Relaxed structures: R-3m Sb(01-15) on Pnma SrCaSi(001)

4 cells of Sb(01-15) on 3 of SrCaSi(001), with [31-4-1] along [1-10]; the film is strained by −2.6% and −3.6% in the plane and +1.6% along its normal. The learned potential PET-MAD placed the film on the substrate, for up to three pairs of terminations. DFT then relaxed up to 6 Å on each side of the interface, with the rest of the substrate held and the rest of the film rigid, and the same atoms of each slab alone.

The interface (Ca30Sb48Si30Sr30), relaxed in r2SCAN+rVV10:
138
Lattice="4.911 8.0662 0 -9.8219 8.0662 0 0 0 48" pbc="T T F"
Sr -1.227 3.732 7.237
Sr -6.138 11.798 7.237
Sr -1.227 11.798 7.237
Ca -8.601 7.08 8.064
Ca -3.69 7.08 8.064
Ca 1.221 7.08 8.064
Si -8.595 10.04 8.05
Si -3.684 10.04 8.05
Si 1.227 10.04 8.05
Ca -1.228 1.132 9.514
Ca -6.139 9.198 9.514
Ca -1.228 9.198 9.514
Si -6.144 6.144 9.668
Si -1.233 6.144 9.668
Si 3.678 6.144 9.668
Sr -3.684 3.935 10.447
Sr 1.227 3.935 10.447
Sr -3.684 12.001 10.447
Sr -8.592 7.945 11.729
Sr -3.681 7.945 11.729
Sr 1.23 7.945 11.729
Si -1.228 2.153 12.402
Si -6.139 10.219 12.402
Si -1.228 10.219 12.402
Ca -6.139 5.225 12.694
Ca -1.228 5.225 12.694
Ca -6.139 13.291 12.694
Ca 1.228 2.841 14.042
Ca -3.683 10.907 14.042
Ca 1.228 10.907 14.042
Si -3.683 5.913 14.334
Si 1.228 5.913 14.334
Si -3.683 13.979 14.334
Sr -6.139 8.239 15.001
Sr -1.228 8.239 15.001
Sr 3.683 8.239 15.001
Sr -1.228 4.206 16.287
Sr -6.139 12.272 16.287
Sr -1.228 12.272 16.287
Si -8.594 9.946 16.955
Si -3.683 9.946 16.955
Si 1.228 9.946 16.955
Ca -3.683 6.874 17.246
Ca 1.228 6.874 17.246
Ca -3.683 14.94 17.246
Ca -1.228 1.192 18.595
Ca -6.139 9.258 18.595
Ca -1.228 9.258 18.595
Si -6.139 6.186 18.886
Si -1.228 6.186 18.886
Si 3.683 6.186 18.886
Sr -3.683 3.86 19.554
Sr 1.228 3.86 19.554
Sr -3.683 11.926 19.554
Sr -8.594 7.893 20.84
Sr -3.683 7.893 20.84
Sr 1.228 7.893 20.84
Si -1.228 2.153 21.507
Si -6.139 10.219 21.507
Si -1.228 10.219 21.507
Ca -6.139 5.225 21.799
Ca -1.228 5.225 21.799
Ca -6.139 13.291 21.799
Ca 1.228 2.841 23.148
Ca -3.683 10.907 23.148
Ca 1.228 10.907 23.148
Si -3.683 5.913 23.439
Si 1.228 5.913 23.439
Si -3.683 13.979 23.439
Sr -6.151 8.228 24.063
Sr -1.252 8.217 24.137
Sr 3.704 8.249 24.151
Sr -6.151 12.123 25.299
Sr -1.209 4.089 25.354
Sr -1.221 12.103 25.395
Si -8.582 9.888 26.048
Si -3.735 9.929 26.083
Si 1.282 10.045 26.147
Ca -3.733 6.869 26.302
Ca 1.228 7.065 26.312
Ca -3.669 14.954 26.312
Si 3.651 6.03 27.624
Si -1.227 6.165 27.643
Si -6.164 5.947 27.766
Ca -6.115 9.038 27.768
Ca -1.363 9.271 27.883
Ca -1.125 1.116 28.026
Sr 1.315 4.037 28.444
Sr -3.449 4.163 28.824
Sr -3.873 12.31 28.863
Sb 2.574 6.848 29.816
Sb -0.443 6.601 30.051
Sb -5.934 5.643 30.385
Sb 0.554 9.462 30.435
Sb -7.389 9.6 30.605
Sb -0.112 2.862 31.04
Sb -1.887 10.872 31.009
Sb -8.369 6.967 31.215
Sb -3.587 8.228 32.343
Sb -4.859 12.262 32.266
Sb -2.497 4.267 32.432
Sb 3.824 8.38 32.447
Sb 2.55 5.647 32.56
Sb -5.936 9.735 33.102
Sb 1.385 9.742 33.193
Sb -4.775 5.781 33.334
Sb -7.5 7.147 34.087
Sb -1.3 11.197 34.218
Sb 1.199 3.194 34.296
Sb -0.032 7.142 34.317
Sb -3.692 12.65 34.877
Sb 0.073 0.663 35.036
Sb -1.179 4.618 35.023
Sb -2.391 8.614 34.965
Sb -3.891 6.041 36.251
Sb 3.476 6.041 36.251
Sb -5.118 10.074 36.251
Sb 2.248 10.074 36.251
Sb -6.197 7.54 37.08
Sb 1.169 7.54 37.08
Sb -7.425 11.573 37.08
Sb -0.058 11.573 37.08
Sb -0.388 4.881 38.127
Sb -8.982 8.914 38.127
Sb -1.615 8.914 38.127
Sb -2.843 12.947 38.127
Sb -1.488 2.344 38.838
Sb -2.716 6.377 38.838
Sb -3.944 10.41 38.838
Sb -5.172 14.443 38.838
Sb -4.298 3.703 40.052
Sb -5.526 7.736 40.052
Sb 1.841 7.736 40.052
Sb -6.753 11.769 40.052
Sb 0.719 5.191 40.738
Sb -7.875 9.225 40.738
Sb -0.508 9.225 40.738
Sb -1.736 13.258 40.738

The strained slab of R-3m Sb(01-15) alone (Sb48), relaxed in r2SCAN+rVV10:
48
Lattice="4.911 8.0662 0 -9.8219 8.0662 0 0 0 24" pbc="T T F"
Sb -5.861 5.46 6.866
Sb 1.503 5.459 6.867
Sb -7.09 9.491 6.867
Sb 0.276 9.494 6.867
Sb 0.405 2.92 7.609
Sb -8.19 6.953 7.609
Sb -0.823 6.956 7.609
Sb -2.052 10.989 7.609
Sb -2.44 4.288 8.723
Sb -3.668 8.321 8.723
Sb 3.699 8.32 8.724
Sb -4.896 12.354 8.723
Sb -4.745 5.798 9.477
Sb 2.621 5.797 9.477
Sb -5.973 9.831 9.477
Sb 1.394 9.831 9.477
Sb 1.097 3.159 10.504
Sb -7.497 7.192 10.504
Sb -0.131 7.193 10.504
Sb -1.358 11.226 10.504
Sb -0.016 0.622 11.282
Sb -1.244 4.655 11.282
Sb -2.472 8.688 11.282
Sb -3.699 12.721 11.282
Sb -3.977 6.018 12.694
Sb 3.39 6.018 12.694
Sb -5.204 10.051 12.694
Sb 2.162 10.051 12.694
Sb -6.283 7.517 13.523
Sb 1.083 7.517 13.523
Sb -7.511 11.55 13.523
Sb -0.144 11.55 13.523
Sb -0.474 4.858 14.569
Sb -9.068 8.892 14.569
Sb -1.701 8.892 14.569
Sb -2.929 12.925 14.569
Sb -1.574 2.321 15.281
Sb -2.802 6.354 15.281
Sb -4.03 10.387 15.281
Sb -5.258 14.421 15.281
Sb -4.384 3.68 16.495
Sb -5.612 7.714 16.495
Sb 1.755 7.713 16.495
Sb -6.839 11.747 16.495
Sb 0.633 5.168 17.181
Sb -7.961 9.202 17.181
Sb -0.594 9.202 17.181
Sb -1.822 13.235 17.181
